Relaxed crystal structures

BiScO3 (C2/c), relaxed in HSE06:
{"group": "C2/c", "cell": {"a": 9.891, "b": 5.851, "c": 10.055, "beta": 108.5}, "sites": [["Bi", "8f", 0.1366, 0.1755, 0.6362], ["Sc", "4c", 0.25, 0.25, 0], ["Sc", "4e", 0, 0.2507, 0.25], ["O", "8f", 0.082, 0.1825, 0.0834], ["O", "8f", 0.1471, 0.0299, 0.8357], ["O", "8f", 0.1602, 0.4675, 0.3644]]}

Bi2Ti4O11 (C2/c), relaxed in HSE06:
{"group": "C2/c", "cell": {"a": 14.644, "b": 3.797, "c": 15.005, "beta": 92.89}, "sites": [["Bi", "8f", 0.3206, 0.1582, 0.1803], ["Ti", "8f", 0.0508, 0.2493, 0.1399], ["Ti", "8f", 0.146, 0.7619, 0.0175], ["O", "4e", 0, 0.275, 0.25], ["O", "8f", 0.184, 0.2382, 0.2226], ["O", "8f", 0.1358, 0.253, 0.0348], ["O", "8f", 0.0775, 0.7519, 0.1272], ["O", "8f", 0.2683, 0.7688, 0.0817], ["O", "8f", 0.0555, 0.7494, 0.924]]}
